Relaxed surfaces of Si2N2Zn (Cmc21)

Miller indices refer to the conventional cell with roughly a = 11.9 Å, b = 5.5 Å, c = 4.8 Å. A slab's termination, or an adsorbate's site, needn't be the most stable one. Unless it was free, the lattice is the bulk crystal's, which may come from another functional.

A (100) slab (12 N, 12 Si and 6 Zn atoms), relaxed in r2SCAN with the first 10 atoms held:
30
Lattice="4.8803 0 0 0 5.5687 0 0 0 29.978" pbc="T T F"
Si 3.524 1.972 13.112
Si 1.084 3.596 13.112
N 1.858 2.107 13.608
N 4.298 3.462 13.608
N 4.298 0.678 13.981
N 1.858 4.891 13.981
Si 1.084 0.812 14.476
Si 3.524 4.757 14.476
Zn 1.21 0.906 16.866
Zn 3.65 4.663 16.866
Si 1.059 0.803 7.046
Si 3.499 4.766 7.046
N 4.279 0.679 7.503
N 1.839 4.89 7.503
N 1.846 2.109 7.832
N 4.286 3.459 7.832
Si 3.501 1.988 8.377
Si 1.061 3.581 8.377
Zn 3.663 1.945 10.735
Zn 1.223 3.624 10.735
Si 1.092 0.798 19.245
Si 3.532 4.77 19.245
N 4.313 0.677 19.771
N 1.872 4.892 19.771
N 1.881 2.105 20.077
N 4.321 3.464 20.077
Si 3.536 1.988 20.594
Si 1.096 3.581 20.594
Zn 3.749 2.406 23.049
Zn 1.309 3.163 23.049
